Relaxed structures: P63/mcm Y5Si3(10-10) on I41/amd Sn(100)

2 cells of Y5Si3(10-10) on 6 of Sn(100), with [0001] along [001]; the film is strained by +3.8% and −0.1% in the plane and −0.8% along its normal. The learned potential PET-MAD placed the film on the substrate, for up to three pairs of terminations. DFT then relaxed up to 6 Å on each side of the interface, with the rest of the substrate held and the rest of the film rigid, and the same atoms of each slab alone.

The interface (24 Si, 48 Sn and 40 Y atoms), relaxed in r2SCAN+rVV10:
112
Lattice="6.3705 0 0 0 17.5094 0 0 0 38.4" pbc="T T F"
Sn 2.746 0.004 7.521
Sn 5.931 0.004 7.521
Sn 2.747 2.922 7.482
Sn 5.932 2.922 7.482
Sn 2.746 5.84 7.521
Sn 5.931 5.84 7.521
Sn 2.747 8.759 7.482
Sn 5.932 8.759 7.482
Sn 2.746 11.677 7.521
Sn 5.931 11.677 7.521
Sn 2.747 14.595 7.482
Sn 5.932 14.595 7.482
Sn 0.949 -0.001 10.24
Sn 4.134 -0.001 10.24
Sn 1.422 2.917 10.222
Sn 4.608 2.917 10.222
Sn 0.949 5.835 10.24
Sn 4.134 5.835 10.24
Sn 1.422 8.753 10.222
Sn 4.608 8.753 10.222
Sn 0.949 11.671 10.24
Sn 4.134 11.671 10.24
Sn 1.422 14.589 10.222
Sn 4.608 14.589 10.222
Sn 2.555 3.011 13.068
Sn 6.306 5.744 13.119
Sn 3.121 5.93 13.12
Sn 5.731 8.662 13.073
Sn 2.991 11.771 13.084
Sn 5.586 14.494 13.111
Sn 2.4 14.688 13.111
Sn 6.168 17.411 13.079
Sn 2.959 0.124 13.34
Sn 5.776 2.792 13.33
Sn 2.582 8.882 13.33
Sn 6.15 11.547 13.34
Sn 4.288 5.368 15.748
Sn 1.103 6.301 15.747
Sn 1.278 14.133 15.751
Sn 4.464 15.048 15.75
Sn 3.113 0.478 16.235
Sn 5.632 2.44 16.229
Sn 2.446 9.23 16.229
Sn 6.297 11.192 16.236
Sn 2.274 3.47 16.739
Sn 5.458 8.201 16.737
Sn 3.286 12.225 16.74
Sn 0.101 16.954 16.743
Y 5.974 4.799 18.299
Y 2.788 6.87 18.298
Y 5.966 13.554 18.299
Y 2.781 15.625 18.299
Y 1.19 1.458 18.914
Y 4.375 10.213 18.913
Y 4.376 1.458 18.967
Y 1.19 10.213 18.967
Si 2.779 4.131 19.4
Si 5.964 7.539 19.4
Si 2.787 12.885 19.401
Si 5.972 16.294 19.402
Si 5.992 3.183 20.866
Si 2.806 8.486 20.865
Si 5.943 11.938 20.867
Si 2.759 17.242 20.866
Y 1.187 5.842 21.332
Y 4.372 5.827 21.331
Y 1.193 14.581 21.333
Y 4.379 14.597 21.332
Y 5.983 0.4 21.948
Y 2.768 2.516 21.948
Y 5.953 9.154 21.947
Y 2.797 11.271 21.948
Y 5.966 3.599 23.727
Si 2.782 4.861 23.727
Si 5.967 6.808 23.725
Y 2.784 8.071 23.725
Y 5.966 12.354 23.727
Si 2.782 13.616 23.727
Si 5.967 15.563 23.725
Y 2.784 16.826 23.725
Y 5.967 0.388 25.5
Y 2.782 2.527 25.501
Y 5.967 9.143 25.5
Y 2.782 11.281 25.501
Y 1.189 5.838 26.125
Y 4.375 5.833 26.127
Y 1.189 14.592 26.125
Y 4.375 14.588 26.127
Si 5.971 3.184 26.554
Si 2.781 8.487 26.553
Si 5.971 11.938 26.554
Si 2.781 17.242 26.553
Si 2.784 4.151 28.249
Si 2.784 12.905 28.249
Si 5.971 7.517 28.251
Si 5.971 16.272 28.251
Y 1.191 1.455 28.489
Y 4.375 1.457 28.474
Y 1.191 10.21 28.489
Y 4.375 10.211 28.474
Y 2.782 6.923 29.149
Y 2.782 15.678 29.149
Y 5.97 4.744 29.151
Y 5.97 13.499 29.151
Si 2.783 0.365 30.794
Si 5.961 2.543 30.786
Si 2.783 9.12 30.794
Si 5.961 11.298 30.786
Y 2.8 3.169 31
Y 5.942 8.495 31.004
Y 2.8 11.923 31
Y 5.942 17.25 31.004

The strained slab of P63/mcm Y5Si3(10-10) alone (24 Si and 40 Y atoms), relaxed in r2SCAN+rVV10:
64
Lattice="6.3705 0 0 0 17.5094 0 0 0 25.6" pbc="T T F"
Y 5.955 4.673 6.503
Y 2.761 6.998 6.502
Y 5.947 13.428 6.503
Y 2.762 15.752 6.502
Y 1.186 1.465 7.015
Y 4.371 1.452 7.03
Y 1.189 10.228 7.03
Y 4.374 10.198 7.016
Si 2.777 4.186 7.223
Si 5.968 7.483 7.225
Si 2.785 12.941 7.223
Si 5.97 16.238 7.226
Si 5.963 3.15 8.973
Si 2.776 8.518 8.972
Si 5.953 11.905 8.973
Si 2.767 17.273 8.972
Y 1.183 5.832 9.397
Y 4.368 5.836 9.391
Y 1.183 14.576 9.395
Y 4.368 14.601 9.393
Y 5.97 0.379 10.008
Y 2.774 2.534 10.009
Y 5.964 9.134 10.008
Y 2.786 11.289 10.009
Y 5.961 3.598 11.804
Si 2.777 4.861 11.803
Si 5.962 6.808 11.801
Y 2.779 8.071 11.801
Y 5.961 12.353 11.804
Si 2.777 13.615 11.803
Si 5.962 15.562 11.801
Y 2.779 16.825 11.801
Y 5.962 0.387 13.576
Y 2.777 2.526 13.577
Y 5.962 9.142 13.576
Y 2.777 11.281 13.577
Y 1.184 5.837 14.202
Y 4.37 5.832 14.203
Y 1.184 14.591 14.202
Y 4.37 14.587 14.203
Si 5.966 3.183 14.631
Si 2.776 8.486 14.63
Si 5.966 11.938 14.631
Si 2.776 17.241 14.63
Si 2.779 4.15 16.325
Si 5.966 7.516 16.327
Si 2.779 12.905 16.325
Si 5.966 16.271 16.327
Y 1.186 1.454 16.565
Y 4.37 1.456 16.55
Y 1.186 10.209 16.565
Y 4.37 10.21 16.55
Y 5.965 4.743 17.227
Y 2.777 6.922 17.226
Y 5.965 13.498 17.227
Y 2.777 15.677 17.226
Si 2.779 0.365 18.87
Si 5.956 2.542 18.862
Si 2.779 9.119 18.87
Si 5.956 11.297 18.862
Y 2.795 3.168 19.077
Y 5.937 8.494 19.081
Y 2.795 11.922 19.077
Y 5.937 17.249 19.081

The interface (24 Si, 48 Sn and 40 Y atoms), relaxed in r2SCAN+rVV10:
112
Lattice="6.3705 0 0 0 17.5094 0 0 0 38.4" pbc="T T F"
Sn 2.746 0.004 7.536
Sn 5.931 0.004 7.536
Sn 2.747 2.922 7.497
Sn 5.932 2.922 7.497
Sn 2.746 5.84 7.536
Sn 5.931 5.84 7.536
Sn 2.747 8.759 7.497
Sn 5.932 8.759 7.497
Sn 2.746 11.677 7.536
Sn 5.931 11.677 7.536
Sn 2.747 14.595 7.497
Sn 5.932 14.595 7.497
Sn 1.422 2.917 10.236
Sn 4.608 2.917 10.236
Sn 1.422 8.753 10.236
Sn 4.608 8.753 10.236
Sn 1.422 14.589 10.236
Sn 4.608 14.589 10.236
Sn 0.949 -0.001 10.255
Sn 4.134 -0.001 10.255
Sn 0.949 5.835 10.255
Sn 4.134 5.835 10.255
Sn 0.949 11.671 10.255
Sn 4.134 11.671 10.255
Sn 3.155 0.041 13.066
Sn 6.338 5.804 13.066
Sn 5.579 8.798 13.061
Sn 2.393 14.557 13.062
Sn 5.605 2.826 13.18
Sn 2.419 3.02 13.18
Sn 3.143 11.581 13.193
Sn 6.327 11.774 13.192
Sn 3.375 5.9 13.373
Sn 2.177 8.703 13.359
Sn 5.363 14.654 13.358
Sn 0.192 17.455 13.373
Sn 0.864 5.885 15.945
Sn 4.707 8.716 15.949
Sn 1.521 14.64 15.949
Sn 4.048 17.47 15.946
Sn 5.151 2.771 16.212
Sn 1.966 3.074 16.213
Sn 3.594 11.523 16.225
Sn 0.409 11.832 16.225
Sn 1.022 0.111 16.308
Sn 4.207 5.736 16.307
Sn 1.371 8.858 16.294
Sn 4.556 14.497 16.293
Si 4.374 1.14 18.394
Si 1.188 4.705 18.393
Si 4.394 9.894 18.396
Si 1.21 13.46 18.396
Y 5.975 7.299 18.587
Y 2.79 16.055 18.588
Y 2.789 7.298 18.71
Y 5.974 16.056 18.709
Y 1.091 1.836 19.098
Y 4.273 4.01 19.094
Y 1.325 10.585 19.077
Y 4.509 12.769 19.077
Si 4.409 6.313 21.045
Si 1.166 8.285 21.044
Si 4.353 15.068 21.044
Si 1.223 17.04 21.046
Y 4.326 0.745 21.065
Y 1.139 5.098 21.064
Y 4.436 9.498 21.065
Y 1.249 13.854 21.064
Y 1.172 1.853 22.802
Y 4.354 3.989 22.799
Y 1.201 10.602 22.808
Y 4.385 12.75 22.808
Y 2.784 7.301 23.436
Y 5.97 7.297 23.438
Y 2.784 16.055 23.436
Y 5.97 16.051 23.438
Si 4.378 1.217 23.891
Si 1.192 4.624 23.889
Si 4.378 9.972 23.891
Si 1.192 13.379 23.889
Si 1.196 0.249 25.433
Si 4.373 5.593 25.43
Si 1.196 9.003 25.433
Si 4.373 14.348 25.43
Y 2.785 2.921 25.886
Y 5.969 2.919 25.883
Y 2.785 11.675 25.886
Y 5.969 11.674 25.883
Y 1.19 6.239 26.503
Y 4.377 8.356 26.504
Y 1.19 14.993 26.503
Y 4.377 17.111 26.504
Y 1.187 0.674 28.256
Si 4.377 1.888 28.287
Si 1.187 3.949 28.286
Y 4.377 5.163 28.253
Y 1.187 9.428 28.256
Si 4.377 10.642 28.287
Si 1.187 12.704 28.286
Y 4.377 13.918 28.253
Y 1.175 6.287 30.218
Y 4.363 8.301 30.215
Y 1.175 15.042 30.218
Y 4.363 17.056 30.215
Y 2.785 2.926 30.586
Y 5.971 2.916 30.595
Y 2.785 11.681 30.586
Y 5.971 11.671 30.595
Si 1.203 0.429 31.035
Si 4.389 5.406 31.035
Si 1.203 9.183 31.035
Si 4.389 14.161 31.035

The strained slab of P63/mcm Y5Si3(10-10) alone (24 Si and 40 Y atoms), relaxed in r2SCAN+rVV10:
64
Lattice="6.3705 0 0 0 17.5094 0 0 0 25.92" pbc="T T F"
Si 4.529 0.99 6.566
Si 1.334 4.848 6.567
Si 4.509 9.746 6.567
Si 1.343 13.603 6.567
Y 6.003 7.247 7.052
Y 2.817 7.348 7.074
Y 6.008 15.995 7.063
Y 2.823 16.108 7.065
Y 1.077 1.913 7.391
Y 4.268 3.927 7.391
Y 1.091 10.665 7.39
Y 4.271 12.681 7.391
Y 4.383 0.829 9.348
Y 1.196 5.011 9.348
Y 4.384 9.585 9.348
Y 1.201 13.764 9.348
Si 4.383 6.289 9.352
Si 1.192 8.306 9.352
Si 4.381 15.044 9.352
Si 1.197 17.061 9.352
Y 1.211 1.847 11.104
Y 4.396 3.993 11.103
Y 1.21 10.601 11.104
Y 4.396 12.749 11.103
Y 2.797 7.301 11.736
Y 5.983 7.296 11.738
Y 2.797 16.055 11.736
Y 5.983 16.051 11.738
Si 4.391 1.217 12.191
Si 1.205 4.624 12.19
Si 4.391 9.972 12.191
Si 1.205 13.378 12.19
Si 1.209 0.248 13.733
Si 4.386 5.593 13.73
Si 1.209 9.003 13.733
Si 4.386 14.348 13.73
Y 2.798 2.92 14.187
Y 5.982 2.919 14.183
Y 2.798 11.675 14.187
Y 5.982 11.674 14.183
Y 1.203 6.239 14.803
Y 4.39 8.356 14.804
Y 1.203 14.993 14.803
Y 4.39 17.11 14.804
Y 1.2 0.673 16.556
Si 4.39 1.887 16.587
Si 1.2 3.949 16.586
Y 4.39 5.163 16.553
Y 1.2 9.428 16.556
Si 4.39 10.642 16.587
Si 1.2 12.703 16.586
Y 4.39 13.917 16.553
Y 1.188 6.287 18.518
Y 4.377 8.301 18.515
Y 1.188 15.041 18.518
Y 4.377 17.056 18.515
Y 2.798 2.925 18.887
Y 5.984 2.916 18.896
Y 2.798 11.68 18.887
Y 5.984 11.671 18.896
Si 1.216 0.428 19.335
Si 4.402 5.406 19.335
Si 1.216 9.183 19.335
Si 4.402 14.161 19.335

The interface (24 Si, 48 Sn and 40 Y atoms), relaxed in r2SCAN+rVV10:
112
Lattice="6.3705 0 0 0 17.5094 0 0 0 38.4" pbc="T T F"
Sn 2.746 0.004 7.603
Sn 5.931 0.004 7.603
Sn 2.747 2.922 7.564
Sn 5.932 2.922 7.564
Sn 2.746 5.84 7.603
Sn 5.931 5.84 7.603
Sn 2.747 8.759 7.564
Sn 5.932 8.759 7.564
Sn 2.746 11.677 7.603
Sn 5.931 11.677 7.603
Sn 2.747 14.595 7.564
Sn 5.932 14.595 7.564
Sn 0.949 -0.001 10.322
Sn 4.134 -0.001 10.322
Sn 1.422 2.917 10.303
Sn 4.608 2.917 10.303
Sn 0.949 5.835 10.322
Sn 4.134 5.835 10.322
Sn 1.422 8.753 10.303
Sn 4.608 8.753 10.303
Sn 0.949 11.671 10.322
Sn 4.134 11.671 10.322
Sn 1.422 14.589 10.303
Sn 4.608 14.589 10.303
Sn 2.766 8.698 13.07
Sn 5.785 8.713 13.105
Sn 2.767 17.473 13.08
Sn 6.124 17.487 13.114
Sn 5.357 14.556 13.239
Sn 2.543 3.022 13.302
Sn 5.634 2.953 13.251
Sn 0.276 5.798 13.28
Sn 6.263 11.688 13.267
Sn 2.987 11.756 13.309
Sn 3.563 5.833 13.896
Sn 2.062 14.589 13.874
Sn 1.36 8.512 15.576
Sn 4.215 17.256 15.568
Sn 0.692 0.1 16.13
Sn 1.468 3.021 16.101
Sn 4.889 8.856 16.13
Sn 4.124 11.785 16.087
Sn 4.537 2.578 16.277
Sn 1.061 11.339 16.285
Sn 4.234 6.128 16.991
Sn 1.345 14.878 16.975
Sn 1.333 6.27 17.319
Sn 4.245 15.026 17.327
Y 2.791 0.199 18.367
Y 6.018 4.093 18.445
Y 2.79 8.953 18.367
Y 5.935 12.848 18.445
Si 5.933 1.145 18.584
Si 2.732 3.118 18.617
Si 6.02 9.902 18.583
Si 2.855 11.873 18.616
Y 2.818 5.475 20.123
Y 6.015 7.521 20.058
Y 2.763 14.229 20.124
Y 5.933 16.275 20.061
Y 4.368 2.105 20.838
Y 1.214 10.861 20.838
Y 1.182 2.097 20.88
Y 4.4 10.851 20.88
Si 5.964 4.813 21.248
Si 2.802 8.178 21.199
Si 5.985 13.568 21.248
Si 2.779 16.933 21.199
Si 5.954 0.364 22.774
Si 2.795 3.856 22.781
Si 5.998 9.118 22.773
Si 2.787 12.611 22.781
Y 1.196 6.492 23.226
Y 4.384 6.493 23.229
Y 1.196 15.246 23.226
Y 4.384 15.248 23.229
Y 2.788 1.051 23.852
Y 5.978 3.18 23.855
Y 2.788 9.805 23.852
Y 5.978 11.935 23.855
Y 2.789 4.257 25.629
Si 5.976 5.52 25.628
Si 2.79 7.467 25.627
Y 5.978 8.73 25.627
Y 2.789 13.012 25.629
Si 5.976 14.274 25.628
Si 2.79 16.221 25.627
Y 5.978 17.485 25.627
Y 2.787 1.039 27.401
Y 5.975 3.194 27.401
Y 2.787 9.794 27.401
Y 5.975 11.949 27.401
Y 1.201 6.492 28.022
Y 4.384 6.496 28.016
Y 1.201 15.247 28.022
Y 4.384 15.251 28.016
Si 5.979 0.43 28.467
Si 2.795 3.806 28.468
Si 5.979 9.185 28.467
Si 2.795 12.56 28.468
Si 5.973 4.815 30.131
Si 2.796 8.163 30.135
Si 5.973 13.57 30.131
Si 2.796 16.918 30.135
Y 1.2 2.124 30.39
Y 4.385 2.109 30.39
Y 1.2 10.879 30.39
Y 4.385 10.864 30.39
Y 2.795 5.368 30.911
Y 5.979 7.617 30.905
Y 2.795 14.123 30.911
Y 5.979 16.372 30.905

The strained slab of P63/mcm Y5Si3(10-10) alone (24 Si and 40 Y atoms), relaxed in r2SCAN+rVV10:
64
Lattice="6.3705 0 0 0 17.5094 0 0 0 25.6" pbc="T T F"
Y 2.799 0.357 6.458
Y 5.963 3.778 6.456
Y 2.781 9.113 6.457
Y 5.98 12.533 6.458
Si 5.974 0.994 6.725
Si 2.794 3.141 6.726
Si 5.979 9.749 6.726
Si 2.789 11.897 6.725
Y 2.791 5.33 8.408
Y 5.976 7.56 8.408
Y 2.792 14.085 8.408
Y 5.977 16.315 8.408
Y 1.198 2.07 9.023
Y 4.384 2.067 9.03
Y 1.198 10.825 9.029
Y 4.383 10.822 9.024
Si 5.974 4.762 9.238
Si 2.789 8.129 9.238
Si 5.976 13.517 9.239
Si 2.791 16.883 9.239
Si 5.978 0.351 10.977
Si 2.789 3.785 10.978
Si 5.975 9.106 10.977
Si 2.792 12.54 10.978
Y 1.197 6.444 11.395
Y 4.384 6.445 11.399
Y 1.197 15.198 11.395
Y 4.384 15.2 11.399
Y 2.788 1.003 12.021
Y 5.978 3.132 12.025
Y 2.788 9.758 12.021
Y 5.978 11.887 12.025
Y 2.789 4.209 13.799
Si 5.976 5.472 13.798
Si 2.791 7.419 13.796
Y 5.978 8.682 13.796
Y 2.789 12.964 13.799
Si 5.976 14.227 13.798
Si 2.791 16.174 13.796
Y 5.978 17.437 13.796
Y 2.787 0.991 15.57
Y 5.975 3.146 15.571
Y 2.787 9.746 15.57
Y 5.975 11.901 15.571
Y 1.202 6.444 16.191
Y 4.385 6.448 16.186
Y 1.202 15.199 16.191
Y 4.385 15.203 16.186
Si 5.98 0.382 16.636
Si 2.796 3.758 16.637
Si 5.98 9.137 16.636
Si 2.796 12.512 16.637
Si 5.974 4.767 18.301
Si 2.796 8.116 18.305
Si 5.974 13.522 18.301
Si 2.796 16.87 18.305
Y 1.2 2.076 18.559
Y 4.385 2.061 18.56
Y 1.2 10.831 18.559
Y 4.385 10.816 18.56
Y 2.796 5.32 19.081
Y 5.979 7.569 19.075
Y 2.796 14.075 19.081
Y 5.979 16.324 19.075
